Relaxed structures from a DFT study of Li on Ru's site at the coherent twin boundary on (10-12) in Ru (P63/mmc)

They can include metastable forms and reference structures, such as a clean host or a free molecule. Learned potentials proposed many of the starting structures, and made any amorphous part.

A guest at one site (LiRu263), relaxed in r2SCAN:
264
Lattice="8.1128 -6.3332 0 8.1128 6.3332 0 0 0 34.8499" pbc="T T T"
Ru 2.705 -0.399 0.467
Ru 5.409 -0.398 0.472
Ru 8.113 -0.398 0.474
Ru 10.817 -0.398 0.474
Ru 13.521 -0.398 0.472
Ru 8.112 5.934 0.467
Ru 5.408 -4.146 0.992
Ru 8.114 -4.149 0.989
Ru 10.816 -4.149 0.989
Ru 5.409 2.187 0.992
Ru 8.113 2.183 0.99
Ru 10.817 2.183 0.99
Ru 4.055 -2.14 2.029
Ru 6.763 -2.139 2.031
Ru 9.465 -2.13 2.045
Ru 12.167 -2.139 2.031
Ru 6.763 4.193 2.029
Ru 9.465 4.19 2.026
Ru 1.352 0.461 2.576
Ru 4.055 0.452 2.566
Ru 6.762 0.454 2.574
Ru 9.465 0.456 2.58
Ru 12.168 0.454 2.574
Ru 14.875 0.452 2.566
Ru 5.406 -3.862 3.628
Ru 8.117 -3.858 3.631
Ru 10.813 -3.858 3.631
Ru 5.411 2.471 3.628
Ru 8.112 2.471 3.624
Ru 10.818 2.471 3.624
Ru 2.705 -1.272 4.116
Ru 5.407 -1.269 4.12
Ru 8.112 -1.276 4.143
Ru 10.818 -1.276 4.143
Ru 13.523 -1.269 4.12
Ru 8.112 5.061 4.116
Ru 1.352 0.72 5.198
Ru 4.054 0.727 5.201
Ru 6.764 0.716 5.208
Ru 9.465 0.711 5.234
Ru 12.166 0.716 5.208
Ru 14.876 0.727 5.201
Ru 4.047 -3.046 5.742
Ru 6.77 -3.028 5.73
Ru 12.16 -3.028 5.73
Ru 6.77 3.288 5.742
Ru 9.465 3.297 5.73
Ru 9.465 -3.019 5.764
Ru 2.708 -1.039 6.696
Ru 5.4 -1.046 6.685
Ru 8.141 -1.027 6.736
Ru 10.789 -1.027 6.736
Ru 13.53 -1.046 6.685
Ru 8.11 5.294 6.696
Ru 8.11 -4.658 7.329
Ru 2.708 1.675 7.329
Ru 5.4 1.702 7.338
Ru 8.114 1.685 7.326
Ru 10.816 1.685 7.326
Ru 13.53 1.702 7.338
Ru 4.061 -2.753 8.64
Ru 6.786 -2.735 8.64
Ru 9.465 -2.742 8.64
Ru 12.144 -2.735 8.64
Ru 1.352 -0.169 8.64
Ru 4.077 -0.163 8.64
Ru 6.718 -0.154 8.64
Ru 12.212 -0.154 8.64
Ru 14.852 -0.163 8.64
Li 9.465 -0.065 8.64
Ru 6.756 3.58 8.64
Ru 9.465 3.569 8.64
Ru 5.4 1.702 9.942
Ru 13.53 1.702 9.942
Ru 8.11 -4.658 9.95
Ru 2.708 1.675 9.95
Ru 8.114 1.685 9.953
Ru 10.816 1.685 9.953
Ru 8.141 -1.027 10.544
Ru 10.789 -1.027 10.544
Ru 2.708 -1.039 10.583
Ru 5.4 -1.046 10.594
Ru 13.53 -1.046 10.594
Ru 8.11 5.294 10.583
Ru 4.047 -3.046 11.537
Ru 6.77 -3.028 11.55
Ru 9.465 -3.019 11.516
Ru 12.16 -3.028 11.55
Ru 6.77 3.288 11.537
Ru 9.465 3.297 11.549
Ru 9.465 0.711 12.045
Ru 1.352 0.72 12.082
Ru 4.054 0.727 12.078
Ru 6.764 0.716 12.071
Ru 12.166 0.716 12.071
Ru 14.876 0.727 12.078
Ru 8.112 -1.276 13.136
Ru 10.818 -1.276 13.136
Ru 2.705 -1.272 13.163
Ru 5.407 -1.269 13.159
Ru 13.523 -1.269 13.159
Ru 8.112 5.061 13.163
Ru 8.117 -3.858 13.648
Ru 10.813 -3.858 13.648
Ru 5.406 -3.862 13.651
Ru 5.411 2.471 13.651
Ru 8.112 2.471 13.656
Ru 10.818 2.471 13.656
Ru 1.352 0.461 14.703
Ru 4.055 0.452 14.713
Ru 6.762 0.454 14.705
Ru 9.465 0.456 14.699
Ru 12.168 0.454 14.705
Ru 14.875 0.452 14.713
Ru 6.763 -2.139 15.248
Ru 9.465 -2.13 15.234
Ru 12.167 -2.139 15.248
Ru 4.055 -2.14 15.25
Ru 6.763 4.193 15.25
Ru 9.465 4.19 15.253
Ru 5.408 -4.146 16.287
Ru 8.114 -4.149 16.29
Ru 10.816 -4.149 16.29
Ru 5.409 2.187 16.287
Ru 8.113 2.183 16.289
Ru 10.817 2.183 16.289
Ru 2.705 -0.399 16.812
Ru 5.409 -0.398 16.807
Ru 8.113 -0.398 16.805
Ru 10.817 -0.398 16.805
Ru 13.521 -0.398 16.807
Ru 8.112 5.934 16.812
Ru 4.057 -2.419 17.877
Ru 6.761 -2.416 17.873
Ru 9.465 -2.418 17.87
Ru 12.169 -2.416 17.873
Ru 6.76 3.914 17.877
Ru 9.465 3.92 17.873
Ru 6.761 -5.002 18.395
Ru 9.465 -5.001 18.394
Ru 4.056 1.331 18.395
Ru 6.761 1.333 18.394
Ru 9.465 1.332 18.395
Ru 12.169 1.333 18.394
Ru 2.704 -0.678 19.435
Ru 5.409 -0.677 19.434
Ru 8.113 -0.677 19.433
Ru 10.817 -0.677 19.433
Ru 13.521 -0.677 19.434
Ru 8.113 5.655 19.435
Ru 5.408 -3.27 19.975
Ru 8.113 -3.27 19.974
Ru 10.817 -3.27 19.974
Ru 5.409 3.063 19.975
Ru 8.113 3.063 19.975
Ru 10.817 3.063 19.975
Ru 1.352 1.044 21.034
Ru 4.057 1.046 21.033
Ru 6.761 1.044 21.034
Ru 9.465 1.045 21.034
Ru 12.169 1.044 21.034
Ru 14.873 1.046 21.033
Ru 4.056 -1.544 21.53
Ru 6.761 -1.543 21.528
Ru 9.465 -1.544 21.527
Ru 12.169 -1.543 21.528
Ru 6.761 4.789 21.53
Ru 9.465 4.79 21.528
Ru 5.409 -3.533 22.609
Ru 8.113 -3.533 22.608
Ru 10.817 -3.533 22.608
Ru 5.408 2.8 22.609
Ru 8.113 2.799 22.609
Ru 10.817 2.799 22.609
Ru 8.113 -6.115 23.141
Ru 2.704 0.218 23.141
Ru 5.408 0.218 23.141
Ru 8.112 0.218 23.141
Ru 10.818 0.218 23.141
Ru 13.521 0.218 23.141
Ru 4.057 -1.78 24.11
Ru 6.761 -1.78 24.111
Ru 9.465 -1.78 24.109
Ru 12.169 -1.78 24.111
Ru 6.76 4.553 24.11
Ru 9.465 4.552 24.111
Ru 6.761 -4.507 24.753
Ru 9.465 -4.508 24.754
Ru 4.056 1.826 24.753
Ru 6.761 1.824 24.755
Ru 9.465 1.826 24.753
Ru 12.169 1.824 24.755
Ru 5.408 -2.655 26.065
Ru 8.114 -2.655 26.065
Ru 10.816 -2.655 26.065
Ru 2.704 -0.065 26.065
Ru 5.408 -0.065 26.065
Ru 8.113 -0.065 26.065
Ru 10.817 -0.065 26.065
Ru 13.522 -0.065 26.065
Ru 5.409 3.678 26.065
Ru 8.112 3.678 26.065
Ru 10.818 3.678 26.065
Ru 8.113 6.268 26.065
Ru 6.761 -4.507 27.376
Ru 9.465 -4.508 27.375
Ru 4.056 1.826 27.376
Ru 6.761 1.824 27.375
Ru 9.465 1.826 27.377
Ru 12.169 1.824 27.375
Ru 4.057 -1.78 28.019
Ru 6.761 -1.78 28.018
Ru 9.465 -1.78 28.02
Ru 12.169 -1.78 28.018
Ru 6.76 4.553 28.019
Ru 9.465 4.552 28.018
Ru 8.113 -6.115 28.988
Ru 2.704 0.218 28.988
Ru 5.408 0.218 28.989
Ru 8.112 0.218 28.989
Ru 10.818 0.218 28.989
Ru 13.521 0.218 28.989
Ru 5.409 -3.533 29.52
Ru 8.113 -3.533 29.521
Ru 10.817 -3.533 29.521
Ru 5.408 2.8 29.52
Ru 8.113 2.799 29.52
Ru 10.817 2.799 29.52
Ru 4.056 -1.544 30.599
Ru 6.761 -1.543 30.601
Ru 9.465 -1.544 30.602
Ru 12.169 -1.543 30.601
Ru 6.761 4.789 30.599
Ru 9.465 4.79 30.601
Ru 1.352 1.044 31.095
Ru 4.057 1.046 31.096
Ru 6.761 1.044 31.096
Ru 9.465 1.045 31.095
Ru 12.169 1.044 31.096
Ru 14.873 1.046 31.096
Ru 5.408 -3.27 32.154
Ru 8.113 -3.27 32.155
Ru 10.817 -3.27 32.155
Ru 5.409 3.063 32.154
Ru 8.113 3.063 32.154
Ru 10.817 3.063 32.154
Ru 2.704 -0.678 32.694
Ru 5.409 -0.677 32.696
Ru 8.113 -0.677 32.696
Ru 10.817 -0.677 32.696
Ru 13.521 -0.677 32.696
Ru 8.113 5.655 32.694
Ru 6.761 -5.002 33.734
Ru 9.465 -5.001 33.735
Ru 4.056 1.331 33.734
Ru 6.761 1.333 33.735
Ru 9.465 1.332 33.734
Ru 12.169 1.333 33.735
Ru 4.057 -2.419 34.252
Ru 6.761 -2.416 34.256
Ru 9.465 -2.418 34.259
Ru 12.169 -2.416 34.256
Ru 6.76 3.914 34.252
Ru 9.465 3.92 34.256

A guest at one site (LiRu263), relaxed in r2SCAN:
264
Lattice="8.1128 -6.3332 0 8.1128 6.3332 0 0 0 34.8499" pbc="T T T"
Ru 2.704 -0.401 0.455
Ru 5.408 -0.396 0.459
Ru 8.111 -0.397 0.459
Ru 10.819 -0.397 0.459
Ru 13.522 -0.396 0.459
Ru 8.113 5.932 0.455
Ru 5.409 -4.145 0.979
Ru 8.112 -4.148 0.973
Ru 10.817 -4.148 0.973
Ru 5.408 2.188 0.979
Ru 8.112 2.185 0.975
Ru 10.818 2.185 0.975
Ru 4.056 -2.14 2.014
Ru 6.759 -2.137 2.013
Ru 9.465 -2.139 2.013
Ru 12.171 -2.137 2.013
Ru 6.761 4.194 2.014
Ru 9.465 4.199 2.02
Ru 1.352 0.456 2.556
Ru 4.058 0.458 2.564
Ru 6.759 0.455 2.558
Ru 9.465 0.458 2.556
Ru 12.171 0.455 2.558
Ru 14.872 0.458 2.564
Ru 5.408 -3.859 3.618
Ru 8.11 -3.862 3.603
Ru 10.82 -3.862 3.603
Ru 5.409 2.474 3.618
Ru 8.113 2.473 3.612
Ru 10.817 2.473 3.612
Ru 2.707 -1.271 4.107
Ru 5.409 -1.269 4.108
Ru 8.112 -1.27 4.1
Ru 10.818 -1.27 4.1
Ru 13.521 -1.269 4.108
Ru 8.11 5.062 4.107
Ru 1.352 0.73 5.188
Ru 4.058 0.725 5.189
Ru 6.765 0.716 5.193
Ru 9.465 0.724 5.184
Ru 12.165 0.716 5.193
Ru 14.872 0.725 5.189
Ru 4.055 -3.036 5.722
Ru 6.769 -3.031 5.728
Ru 9.465 -3.042 5.687
Ru 12.161 -3.031 5.728
Ru 6.762 3.297 5.722
Ru 9.465 3.311 5.725
Ru 2.701 -1.038 6.69
Ru 5.411 -1.041 6.691
Ru 8.116 -1.027 6.678
Ru 10.814 -1.027 6.678
Ru 13.519 -1.041 6.691
Ru 8.116 5.295 6.69
Ru 8.107 -4.683 7.28
Ru 2.71 1.65 7.28
Ru 5.403 1.692 7.332
Ru 8.115 1.698 7.331
Ru 10.815 1.698 7.331
Ru 13.526 1.692 7.332
Ru 4.077 -2.754 8.64
Li 9.465 -2.757 8.64
Ru 6.764 -2.738 8.64
Ru 12.166 -2.738 8.64
Ru 4.059 -0.165 8.64
Ru 6.771 -0.161 8.64
Ru 9.465 -0.183 8.64
Ru 12.159 -0.161 8.64
Ru 14.871 -0.165 8.64
Ru 1.352 -0.15 8.64
Ru 6.74 3.579 8.64
Ru 9.465 3.59 8.64
Ru 5.403 1.692 9.947
Ru 8.115 1.698 9.948
Ru 10.815 1.698 9.948
Ru 13.526 1.692 9.947
Ru 8.107 -4.683 9.999
Ru 2.71 1.65 9.999
Ru 2.701 -1.038 10.59
Ru 5.411 -1.041 10.588
Ru 8.116 -1.027 10.601
Ru 10.814 -1.027 10.601
Ru 13.519 -1.041 10.588
Ru 8.116 5.295 10.59
Ru 4.055 -3.036 11.558
Ru 6.769 -3.031 11.551
Ru 9.465 -3.042 11.592
Ru 12.161 -3.031 11.551
Ru 6.762 3.297 11.558
Ru 9.465 3.311 11.555
Ru 1.352 0.73 12.091
Ru 4.058 0.725 12.091
Ru 6.765 0.716 12.086
Ru 9.465 0.724 12.095
Ru 12.165 0.716 12.086
Ru 14.872 0.725 12.091
Ru 2.707 -1.271 13.172
Ru 5.409 -1.269 13.171
Ru 8.112 -1.27 13.18
Ru 10.818 -1.27 13.18
Ru 13.521 -1.269 13.171
Ru 8.11 5.062 13.172
Ru 5.408 -3.859 13.662
Ru 8.11 -3.862 13.676
Ru 10.82 -3.862 13.676
Ru 5.409 2.474 13.662
Ru 8.113 2.473 13.668
Ru 10.817 2.473 13.668
Ru 1.352 0.456 14.723
Ru 4.058 0.458 14.716
Ru 6.759 0.455 14.721
Ru 9.465 0.458 14.723
Ru 12.171 0.455 14.721
Ru 14.872 0.458 14.716
Ru 4.056 -2.14 15.265
Ru 6.759 -2.137 15.266
Ru 9.465 -2.139 15.266
Ru 12.171 -2.137 15.266
Ru 6.761 4.194 15.265
Ru 9.465 4.199 15.259
Ru 5.409 -4.145 16.3
Ru 8.112 -4.148 16.306
Ru 10.817 -4.148 16.306
Ru 5.408 2.188 16.3
Ru 8.112 2.185 16.304
Ru 10.818 2.185 16.304
Ru 2.704 -0.401 16.824
Ru 5.408 -0.396 16.821
Ru 8.111 -0.397 16.82
Ru 10.819 -0.397 16.82
Ru 13.522 -0.396 16.821
Ru 8.113 5.932 16.824
Ru 4.057 -2.415 17.885
Ru 6.76 -2.417 17.889
Ru 9.465 -2.416 17.888
Ru 12.169 -2.417 17.889
Ru 6.76 3.918 17.885
Ru 9.465 3.917 17.887
Ru 6.76 -5 18.406
Ru 9.465 -5.002 18.407
Ru 4.057 1.333 18.406
Ru 6.76 1.333 18.406
Ru 9.465 1.336 18.402
Ru 12.169 1.333 18.406
Ru 2.705 -0.676 19.445
Ru 5.408 -0.677 19.445
Ru 8.113 -0.677 19.445
Ru 10.817 -0.677 19.445
Ru 13.522 -0.677 19.445
Ru 8.112 5.657 19.445
Ru 5.409 -3.27 19.985
Ru 8.113 -3.27 19.985
Ru 10.817 -3.27 19.985
Ru 5.408 3.063 19.985
Ru 8.113 3.064 19.984
Ru 10.817 3.064 19.984
Ru 1.352 1.046 21.042
Ru 4.056 1.045 21.042
Ru 6.761 1.046 21.041
Ru 9.465 1.045 21.042
Ru 12.169 1.046 21.041
Ru 14.873 1.045 21.042
Ru 4.057 -1.543 21.536
Ru 6.761 -1.544 21.536
Ru 9.465 -1.543 21.536
Ru 12.169 -1.544 21.536
Ru 6.761 4.79 21.536
Ru 9.465 4.79 21.536
Ru 5.409 -3.533 22.615
Ru 8.113 -3.533 22.615
Ru 10.817 -3.533 22.615
Ru 5.409 2.8 22.615
Ru 8.113 2.8 22.614
Ru 10.817 2.8 22.614
Ru 8.113 -6.115 23.147
Ru 2.704 0.219 23.147
Ru 5.409 0.219 23.146
Ru 8.113 0.218 23.147
Ru 10.817 0.218 23.147
Ru 13.521 0.219 23.146
Ru 4.056 -1.779 24.115
Ru 6.761 -1.778 24.114
Ru 9.465 -1.779 24.115
Ru 12.169 -1.778 24.114
Ru 6.761 4.554 24.115
Ru 9.465 4.555 24.114
Ru 6.761 -4.509 24.756
Ru 9.465 -4.507 24.755
Ru 4.056 1.824 24.756
Ru 6.761 1.826 24.755
Ru 9.465 1.825 24.756
Ru 12.169 1.826 24.755
Ru 5.409 -2.656 26.065
Ru 8.112 -2.656 26.065
Ru 10.818 -2.656 26.065
Ru 2.704 -0.067 26.065
Ru 5.409 -0.067 26.065
Ru 8.113 -0.067 26.065
Ru 10.817 -0.067 26.065
Ru 13.521 -0.067 26.065
Ru 5.408 3.677 26.065
Ru 8.113 3.677 26.065
Ru 10.817 3.677 26.065
Ru 8.113 6.266 26.065
Ru 6.761 -4.509 27.373
Ru 9.465 -4.507 27.375
Ru 4.056 1.824 27.373
Ru 6.761 1.826 27.375
Ru 9.465 1.825 27.374
Ru 12.169 1.826 27.375
Ru 4.056 -1.779 28.015
Ru 6.761 -1.778 28.015
Ru 9.465 -1.779 28.014
Ru 12.169 -1.778 28.015
Ru 6.761 4.554 28.015
Ru 9.465 4.555 28.015
Ru 8.113 -6.115 28.982
Ru 2.704 0.219 28.982
Ru 5.409 0.219 28.983
Ru 8.113 0.218 28.983
Ru 10.817 0.218 28.983
Ru 13.521 0.219 28.983
Ru 5.409 -3.533 29.514
Ru 8.113 -3.533 29.515
Ru 10.817 -3.533 29.515
Ru 5.409 2.8 29.514
Ru 8.113 2.8 29.515
Ru 10.817 2.8 29.515
Ru 4.057 -1.543 30.593
Ru 6.761 -1.544 30.593
Ru 9.465 -1.543 30.593
Ru 12.169 -1.544 30.593
Ru 6.761 4.79 30.593
Ru 9.465 4.79 30.593
Ru 1.352 1.046 31.087
Ru 4.056 1.045 31.087
Ru 6.761 1.046 31.088
Ru 9.465 1.045 31.087
Ru 12.169 1.046 31.088
Ru 14.873 1.045 31.087
Ru 5.409 -3.27 32.144
Ru 8.113 -3.27 32.144
Ru 10.817 -3.27 32.144
Ru 5.408 3.063 32.144
Ru 8.113 3.064 32.145
Ru 10.817 3.064 32.145
Ru 2.705 -0.676 32.684
Ru 5.408 -0.677 32.684
Ru 8.113 -0.677 32.684
Ru 10.817 -0.677 32.684
Ru 13.522 -0.677 32.684
Ru 8.112 5.657 32.684
Ru 6.76 -5 33.723
Ru 9.465 -5.002 33.722
Ru 4.057 1.333 33.723
Ru 6.76 1.333 33.723
Ru 9.465 1.336 33.727
Ru 12.169 1.333 33.723
Ru 4.057 -2.415 34.244
Ru 6.76 -2.417 34.24
Ru 9.465 -2.416 34.242
Ru 12.169 -2.417 34.24
Ru 6.76 3.918 34.244
Ru 9.465 3.917 34.242

A guest at one site (LiRu263), relaxed in r2SCAN:
264
Lattice="8.1128 -6.3332 0 8.1128 6.3332 0 0 0 34.8499" pbc="T T T"
Ru 2.705 -0.414 0.464
Ru 5.408 -0.413 0.467
Ru 8.113 -0.413 0.464
Ru 10.817 -0.413 0.467
Ru 13.521 -0.414 0.464
Ru 8.113 5.925 0.47
Ru 5.409 -4.163 0.982
Ru 8.113 -4.162 0.983
Ru 10.816 -4.163 0.982
Ru 5.41 2.169 0.981
Ru 8.113 2.175 0.989
Ru 10.816 2.169 0.981
Ru 4.061 -2.156 2.019
Ru 6.763 -2.157 2.023
Ru 9.463 -2.157 2.023
Ru 12.165 -2.156 2.019
Ru 6.761 4.18 2.019
Ru 9.465 4.18 2.019
Ru 1.351 0.439 2.565
Ru 4.06 0.44 2.566
Ru 6.759 0.436 2.562
Ru 9.467 0.436 2.562
Ru 12.165 0.44 2.566
Ru 14.874 0.439 2.565
Ru 5.404 -3.88 3.615
Ru 8.113 -3.876 3.625
Ru 10.822 -3.88 3.615
Ru 5.413 2.461 3.622
Ru 8.113 2.453 3.62
Ru 10.813 2.461 3.622
Ru 2.706 -1.286 4.108
Ru 5.418 -1.298 4.132
Ru 8.113 -1.282 4.119
Ru 10.808 -1.298 4.132
Ru 13.52 -1.286 4.108
Ru 8.113 5.044 4.123
Ru 1.343 0.678 5.195
Ru 4.059 0.705 5.191
Ru 6.761 0.702 5.202
Ru 9.464 0.702 5.202
Ru 12.167 0.705 5.191
Ru 14.883 0.678 5.195
Ru 6.757 -3.057 5.708
Ru 9.469 -3.057 5.708
Ru 4.052 -3.043 5.714
Ru 12.173 -3.043 5.714
Ru 6.76 3.283 5.712
Ru 9.466 3.283 5.712
Ru 5.418 -1.064 6.707
Ru 8.113 -1.091 6.697
Ru 10.808 -1.064 6.707
Ru 2.701 -1.037 6.685
Ru 13.525 -1.037 6.685
Ru 8.113 5.269 6.686
Li 8.113 -4.59 7.319
Ru 2.731 1.71 7.33
Ru 5.389 1.7 7.338
Ru 8.113 1.711 7.347
Ru 10.836 1.7 7.338
Ru 13.495 1.71 7.33
Ru 4.053 -2.745 8.639
Ru 12.173 -2.745 8.639
Ru 4.053 -0.157 8.631
Ru 12.173 -0.157 8.631
Ru 1.348 -0.114 8.609
Ru 6.773 -0.133 8.633
Ru 9.452 -0.133 8.633
Ru 14.878 -0.114 8.609
Ru 6.761 3.598 8.649
Ru 9.465 3.598 8.649
Ru 6.757 -2.69 8.724
Ru 9.468 -2.69 8.724
Ru 2.696 1.709 9.943
Ru 13.529 1.709 9.943
Ru 8.113 -4.679 9.988
Ru 5.406 1.696 9.957
Ru 8.113 1.709 9.954
Ru 10.82 1.696 9.957
Ru 2.688 -1.014 10.571
Ru 5.417 -1.023 10.578
Ru 8.113 -1.022 10.587
Ru 10.809 -1.023 10.578
Ru 13.538 -1.014 10.571
Ru 8.113 5.335 10.561
Ru 6.762 3.322 11.549
Ru 9.464 3.322 11.549
Ru 4.054 -3.015 11.553
Ru 6.761 -3.017 11.555
Ru 9.465 -3.017 11.555
Ru 12.171 -3.015 11.553
Ru 1.353 0.731 12.096
Ru 4.052 0.738 12.083
Ru 6.758 0.739 12.093
Ru 9.467 0.739 12.093
Ru 12.173 0.738 12.083
Ru 14.873 0.731 12.096
Ru 2.705 -1.253 13.154
Ru 5.407 -1.256 13.158
Ru 8.113 -1.255 13.165
Ru 10.818 -1.256 13.158
Ru 13.521 -1.253 13.154
Ru 8.113 5.071 13.16
Ru 5.408 -3.845 13.661
Ru 8.113 -3.845 13.662
Ru 10.818 -3.845 13.661
Ru 5.41 2.484 13.658
Ru 8.113 2.492 13.653
Ru 10.815 2.484 13.658
Ru 1.353 0.467 14.719
Ru 4.056 0.466 14.716
Ru 6.76 0.466 14.718
Ru 9.465 0.466 14.718
Ru 12.169 0.466 14.716
Ru 14.873 0.467 14.719
Ru 4.056 -2.125 15.256
Ru 6.759 -2.128 15.258
Ru 9.467 -2.128 15.258
Ru 12.17 -2.125 15.256
Ru 6.761 4.206 15.258
Ru 9.464 4.206 15.258
Ru 5.409 -4.135 16.296
Ru 8.113 -4.136 16.296
Ru 10.817 -4.135 16.296
Ru 5.408 2.2 16.292
Ru 8.113 2.195 16.298
Ru 10.817 2.2 16.292
Ru 2.704 -0.387 16.813
Ru 5.408 -0.387 16.814
Ru 8.113 -0.383 16.813
Ru 10.818 -0.387 16.814
Ru 13.521 -0.387 16.813
Ru 8.113 5.945 16.815
Ru 4.056 -2.409 17.882
Ru 6.761 -2.408 17.881
Ru 9.465 -2.408 17.881
Ru 12.17 -2.409 17.882
Ru 6.76 3.925 17.881
Ru 9.465 3.925 17.881
Ru 6.761 -4.993 18.401
Ru 9.465 -4.993 18.401
Ru 4.057 1.34 18.401
Ru 6.76 1.339 18.401
Ru 9.465 1.339 18.401
Ru 12.169 1.34 18.401
Ru 2.704 -0.669 19.44
Ru 5.409 -0.668 19.438
Ru 8.113 -0.669 19.441
Ru 10.817 -0.668 19.438
Ru 13.521 -0.669 19.44
Ru 8.113 5.665 19.439
Ru 5.409 -3.263 19.98
Ru 8.113 -3.261 19.979
Ru 10.817 -3.263 19.98
Ru 5.408 3.071 19.979
Ru 8.113 3.071 19.98
Ru 10.817 3.071 19.979
Ru 1.352 1.051 21.037
Ru 4.056 1.051 21.038
Ru 6.761 1.051 21.037
Ru 9.465 1.051 21.037
Ru 12.169 1.051 21.038
Ru 14.874 1.051 21.037
Ru 4.057 -1.539 21.533
Ru 6.76 -1.539 21.533
Ru 9.465 -1.539 21.533
Ru 12.169 -1.539 21.533
Ru 6.761 4.794 21.533
Ru 9.465 4.794 21.533
Ru 5.408 -3.529 22.611
Ru 8.113 -3.529 22.612
Ru 10.817 -3.529 22.611
Ru 5.408 2.804 22.612
Ru 8.113 2.804 22.611
Ru 10.817 2.804 22.612
Ru 8.113 -6.11 23.141
Ru 2.704 0.222 23.143
Ru 5.409 0.222 23.141
Ru 8.113 0.221 23.143
Ru 10.817 0.222 23.141
Ru 13.522 0.222 23.143
Ru 4.056 -1.776 24.113
Ru 6.76 -1.777 24.113
Ru 9.465 -1.777 24.113
Ru 12.169 -1.776 24.113
Ru 6.761 4.557 24.113
Ru 9.465 4.557 24.113
Ru 6.761 -4.509 24.755
Ru 9.465 -4.509 24.755
Ru 4.056 1.824 24.755
Ru 6.761 1.824 24.755
Ru 9.465 1.824 24.755
Ru 12.169 1.824 24.755
Ru 5.409 -2.657 26.063
Ru 8.113 -2.657 26.063
Ru 10.817 -2.657 26.063
Ru 2.704 -0.068 26.063
Ru 5.409 -0.068 26.067
Ru 8.113 -0.068 26.063
Ru 10.817 -0.068 26.067
Ru 13.521 -0.068 26.063
Ru 5.409 3.676 26.063
Ru 8.113 3.676 26.063
Ru 10.817 3.676 26.063
Ru 8.113 6.265 26.067
Ru 6.76 -4.511 27.375
Ru 9.465 -4.511 27.375
Ru 4.056 1.821 27.375
Ru 6.761 1.822 27.375
Ru 9.465 1.822 27.375
Ru 12.17 1.821 27.375
Ru 4.056 -1.787 28.016
Ru 6.761 -1.788 28.017
Ru 9.465 -1.788 28.017
Ru 12.169 -1.787 28.016
Ru 6.761 4.547 28.017
Ru 9.465 4.547 28.017
Ru 8.113 -6.122 28.984
Ru 2.704 0.211 28.985
Ru 5.409 0.21 28.983
Ru 8.113 0.211 28.985
Ru 10.817 0.21 28.983
Ru 13.521 0.211 28.985
Ru 5.409 -3.543 29.517
Ru 8.113 -3.541 29.517
Ru 10.817 -3.543 29.517
Ru 5.408 2.792 29.518
Ru 8.113 2.79 29.516
Ru 10.817 2.792 29.518
Ru 4.056 -1.553 30.596
Ru 6.761 -1.554 30.597
Ru 9.465 -1.554 30.597
Ru 12.169 -1.553 30.596
Ru 6.761 4.78 30.596
Ru 9.465 4.78 30.596
Ru 1.353 1.034 31.091
Ru 4.056 1.035 31.091
Ru 6.761 1.034 31.09
Ru 9.465 1.034 31.09
Ru 12.17 1.035 31.091
Ru 14.873 1.034 31.091
Ru 8.113 -3.28 32.149
Ru 5.409 3.053 32.148
Ru 8.113 3.053 32.15
Ru 10.817 3.053 32.148
Ru 5.408 -3.28 32.15
Ru 10.817 -3.28 32.15
Ru 2.704 -0.687 32.69
Ru 5.409 -0.689 32.69
Ru 8.113 -0.684 32.692
Ru 10.817 -0.689 32.69
Ru 13.522 -0.687 32.69
Ru 8.113 5.645 32.691
Ru 6.761 -5.014 33.727
Ru 9.465 -5.014 33.727
Ru 4.057 1.319 33.727
Ru 6.761 1.318 33.726
Ru 9.464 1.318 33.726
Ru 12.169 1.319 33.727
Ru 4.056 -2.431 34.246
Ru 6.76 -2.432 34.248
Ru 9.466 -2.432 34.248
Ru 12.169 -2.431 34.246
Ru 6.761 3.901 34.247
Ru 9.464 3.901 34.247
